Relaxed structures: Ti8N4O

In Ti8N4O, one N atom in 8 (site 2 of 3) was replaced by C, P or Cl. All runs used one cell of 26 atoms, in which the atoms and the lattice relaxed.

Ti8N4O (P-4m2), relaxed in r2SCAN:
{"group": "P-4m2", "cell": {"a": 4.191, "c": 8.518}, "sites": [["N", "1c", 0.5, 0.5, 0.5], ["N", "1d", 0, 0, 0.5], ["N", "2g", 0, 0.5, 0.7504], ["O", "1a", 0, 0, 0], ["Ti", "2e", 0, 0, 0.2494], ["Ti", "2f", 0.5, 0.5, 0.2566], ["Ti", "2g", 0, 0.5, 0.5161], ["Ti", "2g", 0, 0.5, 0.9879]]}

Ti8N4O (P-4m2), relaxed in PBEsol:
{"group": "P-4m2", "cell": {"a": 4.163, "c": 8.456}, "sites": [["N", "1c", 0.5, 0.5, 0.5], ["N", "1d", 0, 0, 0.5], ["N", "2g", 0, 0.5, 0.7507], ["O", "1a", 0, 0, 0], ["Ti", "2e", 0, 0, 0.2495], ["Ti", "2f", 0.5, 0.5, 0.2573], ["Ti", "2g", 0, 0.5, 0.5161], ["Ti", "2g", 0, 0.5, 0.9876]]}

Ti8N4O (P-4m2), relaxed in HSE06:
{"group": "P-4m2", "cell": {"a": 4.167, "c": 8.481}, "sites": [["N", "1c", 0.5, 0.5, 0.5], ["N", "1d", 0, 0, 0.5], ["N", "2g", 0, 0.5, 0.7502], ["O", "1a", 0, 0, 0], ["Ti", "2e", 0, 0, 0.2501], ["Ti", "2f", 0.5, 0.5, 0.2573], ["Ti", "2g", 0, 0.5, 0.5173], ["Ti", "2g", 0, 0.5, 0.9868]]}

Ti8N4O (P-4m2), relaxed in HSE12s:
{"group": "P-4m2", "cell": {"a": 4.154, "c": 8.461}, "sites": [["N", "1c", 0.5, 0.5, 0.5], ["N", "1d", 0, 0, 0.5], ["N", "2g", 0, 0.5, 0.75], ["O", "1a", 0, 0, 0], ["Ti", "2e", 0, 0, 0.2502], ["Ti", "2f", 0.5, 0.5, 0.257], ["Ti", "2g", 0, 0.5, 0.517], ["Ti", "2g", 0, 0.5, 0.987]]}

C substituting for N (site 2 of 3) in Ti8N4O (P-4m2), 1 in 8, relaxed in r2SCAN:
{"group": "I-42m", "cell": {"a": 5.938, "c": 17.081}, "sites": [["C", "2a", 0, 0, 0], ["N", "2b", 0, 0, 0.5], ["N", "4c", 0, 0.5, 0], ["N", "8i", 0.2493, 0.2493, 0.3748], ["O", "4e", 0, 0, 0.2507], ["Ti", "4e", 0, 0, 0.1267], ["Ti", "4e", 0, 0, 0.3752], ["Ti", "8h", 0, 0.5, 0.1216], ["Ti", "8i", 0.2491, 0.2491, 0.9916], ["Ti", "8i", 0.2496, 0.2496, 0.7562]]}

C substituting for N (site 2 of 3) in Ti8N4O (P-4m2), 1 in 8, relaxed in PBEsol:
{"group": "I-42m", "cell": {"a": 5.898, "c": 16.964}, "sites": [["C", "2a", 0, 0, 0], ["N", "2b", 0, 0, 0.5], ["N", "4c", 0, 0.5, 0], ["N", "8i", 0.2495, 0.2495, 0.3747], ["O", "4e", 0, 0, 0.2506], ["Ti", "4e", 0, 0, 0.1267], ["Ti", "4e", 0, 0, 0.3751], ["Ti", "8h", 0, 0.5, 0.1212], ["Ti", "8i", 0.2495, 0.2495, 0.9916], ["Ti", "8i", 0.2497, 0.2497, 0.7565]]}

C substituting for N (site 2 of 3) in Ti8N4O (P-4m2), 1 in 8, relaxed in HSE06:
{"group": "I-42m", "cell": {"a": 5.906, "c": 16.993}, "sites": [["C", "2a", 0, 0, 0], ["N", "2b", 0, 0, 0.5], ["N", "4c", 0, 0.5, 0], ["N", "8i", 0.2491, 0.2491, 0.3749], ["O", "4e", 0, 0, 0.2508], ["Ti", "4e", 0, 0, 0.1268], ["Ti", "4e", 0, 0, 0.3758], ["Ti", "8h", 0, 0.5, 0.1214], ["Ti", "8i", 0.2488, 0.2488, 0.991], ["Ti", "8i", 0.2491, 0.2491, 0.7568]]}

C substituting for N (site 2 of 3) in Ti8N4O (P-4m2), 1 in 8, relaxed in HSE12s:
{"group": "I-42m", "cell": {"a": 5.889, "c": 16.954}, "sites": [["C", "2a", 0, 0, 0], ["N", "2b", 0, 0, 0.5], ["N", "4c", 0, 0.5, 0], ["N", "8i", 0.249, 0.249, 0.375], ["O", "4e", 0, 0, 0.2509], ["Ti", "4e", 0, 0, 0.1267], ["Ti", "4e", 0, 0, 0.3758], ["Ti", "8h", 0, 0.5, 0.1215], ["Ti", "8i", 0.2488, 0.2488, 0.9911], ["Ti", "8i", 0.2491, 0.2491, 0.7567]]}

P substituting for N (site 2 of 3) in Ti8N4O (P-4m2), 1 in 8, relaxed in r2SCAN:
{"group": "I-42m", "cell": {"a": 6.04, "c": 17.262}, "sites": [["N", "2b", 0, 0, 0.5], ["N", "4c", 0, 0.5, 0], ["N", "8i", 0.2472, 0.2472, 0.3731], ["O", "4e", 0, 0, 0.2528], ["P", "2a", 0, 0, 0], ["Ti", "4e", 0, 0, 0.1352], ["Ti", "4e", 0, 0, 0.3728], ["Ti", "8h", 0, 0.5, 0.1216], ["Ti", "8i", 0.2342, 0.2342, 0.4884], ["Ti", "8i", 0.2492, 0.2492, 0.7565]]}

P substituting for N (site 2 of 3) in Ti8N4O (P-4m2), 1 in 8, relaxed in PBEsol:
{"group": "I-42m", "cell": {"a": 5.994, "c": 17.162}, "sites": [["N", "2b", 0, 0, 0.5], ["N", "4c", 0, 0.5, 0], ["N", "8i", 0.2477, 0.2477, 0.373], ["O", "4e", 0, 0, 0.2528], ["P", "2a", 0, 0, 0], ["Ti", "4e", 0, 0, 0.135], ["Ti", "4e", 0, 0, 0.3728], ["Ti", "8h", 0, 0.5, 0.1211], ["Ti", "8i", 0.234, 0.234, 0.4886], ["Ti", "8i", 0.2494, 0.2494, 0.7567]]}

P substituting for N (site 2 of 3) in Ti8N4O (P-4m2), 1 in 8, relaxed in HSE06:
{"group": "I-42m", "cell": {"a": 6.013, "c": 17.141}, "sites": [["N", "2b", 0, 0, 0.5], ["N", "4c", 0, 0.5, 0], ["N", "8i", 0.247, 0.247, 0.373], ["O", "4e", 0, 0, 0.2529], ["P", "2a", 0, 0, 0], ["Ti", "4e", 0, 0, 0.1357], ["Ti", "4e", 0, 0, 0.3732], ["Ti", "8h", 0, 0.5, 0.1215], ["Ti", "8i", 0.2346, 0.2346, 0.4878], ["Ti", "8i", 0.2486, 0.2486, 0.7569]]}

P substituting for N (site 2 of 3) in Ti8N4O (P-4m2), 1 in 8, relaxed in HSE12s:
{"group": "I-42m", "cell": {"a": 6.0, "c": 17.079}, "sites": [["N", "2b", 0, 0, 0.5], ["N", "4c", 0, 0.5, 0], ["N", "8i", 0.2468, 0.2468, 0.373], ["O", "4e", 0, 0, 0.2529], ["P", "2a", 0, 0, 0], ["Ti", "4e", 0, 0, 0.1359], ["Ti", "4e", 0, 0, 0.373], ["Ti", "8h", 0, 0.5, 0.1217], ["Ti", "8i", 0.2348, 0.2348, 0.4879], ["Ti", "8i", 0.2487, 0.2487, 0.7568]]}

Cl substituting for N (site 2 of 3) in Ti8N4O (P-4m2), 1 in 8, relaxed in r2SCAN:
{"group": "I-42m", "cell": {"a": 6.022, "c": 17.323}, "sites": [["Cl", "2a", 0, 0, 0], ["N", "2b", 0, 0, 0.5], ["N", "4c", 0, 0.5, 0], ["N", "8i", 0.2495, 0.2495, 0.8738], ["O", "4e", 0, 0, 0.2528], ["Ti", "4e", 0, 0, 0.1374], ["Ti", "4e", 0, 0, 0.3706], ["Ti", "8h", 0, 0.5, 0.1216], ["Ti", "8i", 0.2278, 0.2278, 0.4896], ["Ti", "8i", 0.2499, 0.2499, 0.2568]]}

Cl substituting for N (site 2 of 3) in Ti8N4O (P-4m2), 1 in 8, relaxed in PBEsol:
{"group": "I-42m", "cell": {"a": 5.978, "c": 17.188}, "sites": [["Cl", "2a", 0, 0, 0], ["N", "2b", 0, 0, 0.5], ["N", "4c", 0, 0.5, 0], ["N", "8i", 0.2499, 0.2499, 0.3735], ["O", "4e", 0, 0, 0.2525], ["Ti", "4e", 0, 0, 0.1362], ["Ti", "4e", 0, 0, 0.3709], ["Ti", "8h", 0, 0.5, 0.1212], ["Ti", "8i", 0.2292, 0.2292, 0.4894], ["Ti", "8i", 0.2498, 0.2498, 0.2568]]}

Cl substituting for N (site 2 of 3) in Ti8N4O (P-4m2), 1 in 8, relaxed in HSE06:
{"group": "I-42m", "cell": {"a": 5.986, "c": 17.238}, "sites": [["Cl", "2a", 0, 0, 0], ["N", "2b", 0, 0, 0.5], ["N", "4c", 0, 0.5, 0], ["N", "8i", 0.2493, 0.2493, 0.874], ["O", "4e", 0, 0, 0.2526], ["Ti", "4e", 0, 0, 0.1376], ["Ti", "4e", 0, 0, 0.3701], ["Ti", "8h", 0, 0.5, 0.1215], ["Ti", "8i", 0.2272, 0.2272, 0.4894], ["Ti", "8i", 0.2494, 0.2494, 0.2572]]}

Cl substituting for N (site 2 of 3) in Ti8N4O (P-4m2), 1 in 8, relaxed in HSE12s:
{"group": "I-42m", "cell": {"a": 5.974, "c": 17.163}, "sites": [["Cl", "2a", 0, 0, 0], ["N", "2b", 0, 0, 0.5], ["N", "4c", 0, 0.5, 0], ["N", "8i", 0.2493, 0.2493, 0.874], ["O", "4e", 0, 0, 0.2525], ["Ti", "4e", 0, 0, 0.1377], ["Ti", "4e", 0, 0, 0.37], ["Ti", "8h", 0, 0.5, 0.1217], ["Ti", "8i", 0.2274, 0.2274, 0.4895], ["Ti", "8i", 0.2492, 0.2492, 0.2569]]}
